Relaxed crystal structures

BaLa5Al2N2 (P4/mmm), relaxed in r2SCAN:
{"group": "P4/mmm", "cell": {"a": 5.11, "c": 10.586}, "sites": [["Ba", "1d", 0.5, 0.5, 0.5], ["La", "1c", 0.5, 0.5, 0], ["La", "4i", 0, 0.5, 0.2472], ["Al", "1a", 0, 0, 0], ["Al", "1b", 0, 0, 0.5], ["N", "2h", 0.5, 0.5, 0.2336]]}

CsLa5Al2N2 (P4/mmm), relaxed in r2SCAN:
{"group": "P4/mmm", "cell": {"a": 5.069, "c": 10.939}, "sites": [["Cs", "1d", 0.5, 0.5, 0.5], ["La", "1c", 0.5, 0.5, 0], ["La", "4i", 0, 0.5, 0.2484], ["Al", "1a", 0, 0, 0], ["Al", "1b", 0, 0, 0.5], ["N", "2h", 0.5, 0.5, 0.2209]]}

Ba2La8Al2O2N3 (P4/mmm), relaxed in r2SCAN:
{"group": "P4/mmm", "cell": {"a": 5.215, "c": 15.689}, "sites": [["Ba", "1d", 0.5, 0.5, 0.5], ["Ba", "1b", 0, 0, 0.5], ["O", "2e", 0, 0.5, 0.5], ["La", "2f", 0, 0.5, 0], ["La", "2h", 0.5, 0.5, 0.1615], ["La", "4i", 0, 0.5, 0.3242], ["Al", "2g", 0, 0, 0.163], ["N", "1c", 0.5, 0.5, 0], ["N", "2h", 0.5, 0.5, 0.3185]]}

Al2TaN4H2 (R-3m), relaxed in r2SCAN:
{"group": "R-3m", "cell": {"a": 3.109, "c": 39.057}, "sites": [["Ta", "3a", 0, 0, 0], ["N", "6c", 0, 0, 0.3631], ["Al", "6c", 0, 0, 0.4097], ["N", "6c", 0, 0, 0.0926], ["H", "6c", 0, 0, 0.1188]]}

Al2TiN4H2 (R-3m), relaxed in r2SCAN:
{"group": "R-3m", "cell": {"a": 3.09, "c": 31.496}, "sites": [["Ti", "3a", 0, 0, 0], ["N", "6c", 0, 0, 0.3672], ["Al", "6c", 0, 0, 0.4241], ["N", "6c", 0, 0, 0.1125], ["H", "6c", 0, 0, 0.1449]]}

Al2NbN4H2 (P63/mmc), relaxed in r2SCAN:
{"group": "P6_3/mmc", "cell": {"a": 3.088, "c": 21.636}, "sites": [["Nb", "2c", "1/3", "2/3", 0.25], ["N", "4e", 0, 0, 0.1933], ["Al", "4e", 0, 0, 0.1103], ["N", "4f", "1/3", "2/3", 0.0786], ["H", "4f", "1/3", "2/3", 0.0315]]}

Al8NbMo3N16H8 (P63/mmc), relaxed in r2SCAN:
{"group": "P6_3/mmc", "cell": {"a": 6.074, "c": 21.66}, "sites": [["Nb", "2d", "2/3", "1/3", 0.25], ["Mo", "6h", 0.1673, 0.3346, 0.25], ["N", "4e", 0, 0, 0.1944], ["N", "12k", 0.498, 0.996, 0.194], ["Al", "4e", 0, 0, 0.1113], ["Al", "12k", 0.4996, 0.9992, 0.1112], ["N", "4f", "2/3", "1/3", 0.0791], ["N", "12k", 0.1665, 0.333, 0.0789], ["H", "4f", "2/3", "1/3", 0.032], ["H", "12k", 0.166, 0.332, 0.0319]]}

Al8NbMo3N16H8 (P63/mmc), relaxed in PBEsol:
{"group": "P6_3/mmc", "cell": {"a": 6.059, "c": 21.486}, "sites": [["Nb", "2d", "2/3", "1/3", 0.25], ["Mo", "6h", 0.1673, 0.3346, 0.25], ["N", "4e", 0, 0, 0.1945], ["N", "12k", 0.4976, 0.9952, 0.1941], ["Al", "4e", 0, 0, 0.1105], ["Al", "12k", 0.4996, 0.9992, 0.1104], ["N", "4f", "2/3", "1/3", 0.0774], ["N", "12k", 0.1665, 0.333, 0.0772], ["H", "4f", "2/3", "1/3", 0.0295], ["H", "12k", 0.166, 0.332, 0.0293]]}

Al8VMo3N16H8 (P63/mmc), relaxed in r2SCAN:
{"group": "P6_3/mmc", "cell": {"a": 6.028, "c": 21.632}, "sites": [["V", "2d", "2/3", "1/3", 0.25], ["Mo", "6h", 0.1674, 0.3348, 0.25], ["N", "4e", 0, 0, 0.1943], ["N", "12k", 0.5023, 0.0046, 0.1952], ["Al", "4e", 0, 0, 0.1112], ["Al", "12k", 0.5004, 0.0008, 0.1122], ["N", "4f", "2/3", "1/3", 0.0791], ["N", "12k", 0.167, 0.334, 0.0793], ["H", "4f", "2/3", "1/3", 0.032], ["H", "12k", 0.1681, 0.3362, 0.0323]]}

Al8NbMo3N16H8 (P-3m1), relaxed in r2SCAN:
{"group": "P-3m1", "cell": {"a": 6.073, "c": 23.932}, "sites": [["H", "2d", "2/3", "1/3", 0.0232], ["H", "6i", 0.1731, 0.8269, 0.0225], ["N", "2d", "2/3", "1/3", 0.0657], ["N", "6i", 0.1697, 0.8303, 0.0649], ["Nb", "2c", 0, 0, 0.1147], ["Mo", "6i", 0.4988, 0.5012, 0.1148], ["N", "2d", "2/3", "1/3", 0.1643], ["N", "6i", 0.1685, 0.8315, 0.1642], ["Al", "2d", "2/3", "1/3", 0.2403], ["Al", "6i", 0.167, 0.833, 0.2402], ["N", "2c", 0, 0, 0.2703], ["N", "6i", 0.5, 0.5, 0.2705], ["Al", "2c", 0, 0, 0.3467], ["Al", "6i", 0.5, 0.5, 0.3468], ["N", "2d", "2/3", "1/3", 0.3745], ["N", "6i", 0.1666, 0.8334, 0.3745], ["H", "2d", "2/3", "1/3", 0.4173], ["H", "6i", 0.1664, 0.8336, 0.4172]]}

Al8NbMo3N16H8 (Pmm2), relaxed in r2SCAN:
{"group": "Pmm2", "cell": {"a": 3.036, "b": 21.71, "c": 5.26}, "sites": [["Nb", "1a", 0, 0, 0.3393], ["Mo", "1c", 0.5, 0, 0.8314], ["N", "2g", 0, 0.0558, 0.9987], ["N", "2h", 0.5, 0.0564, 0.5033], ["Al", "2g", 0, 0.1385, -0.0003], ["Al", "2h", 0.5, 0.1389, 0.5009], ["N", "2g", 0, 0.1711, 0.3331], ["N", "2h", 0.5, 0.1711, 0.834], ["H", "2g", 0, 0.218, 0.3316], ["H", "2h", 0.5, 0.218, 0.8354], ["Mo", "1b", 0, 0.5, 0.6667], ["Mo", "1d", 0.5, 0.5, 0.1667], ["N", "2g", 0, 0.444, 0], ["N", "2h", 0.5, 0.444, 0.5], ["Al", "2g", 0, 0.3612, 0.0001], ["Al", "2h", 0.5, 0.3612, 0.5001], ["N", "2g", 0, 0.3292, 0.6668], ["N", "2h", 0.5, 0.3292, 0.1668], ["H", "2g", 0, 0.2822, 0.6666], ["H", "2h", 0.5, 0.2823, 0.167]]}
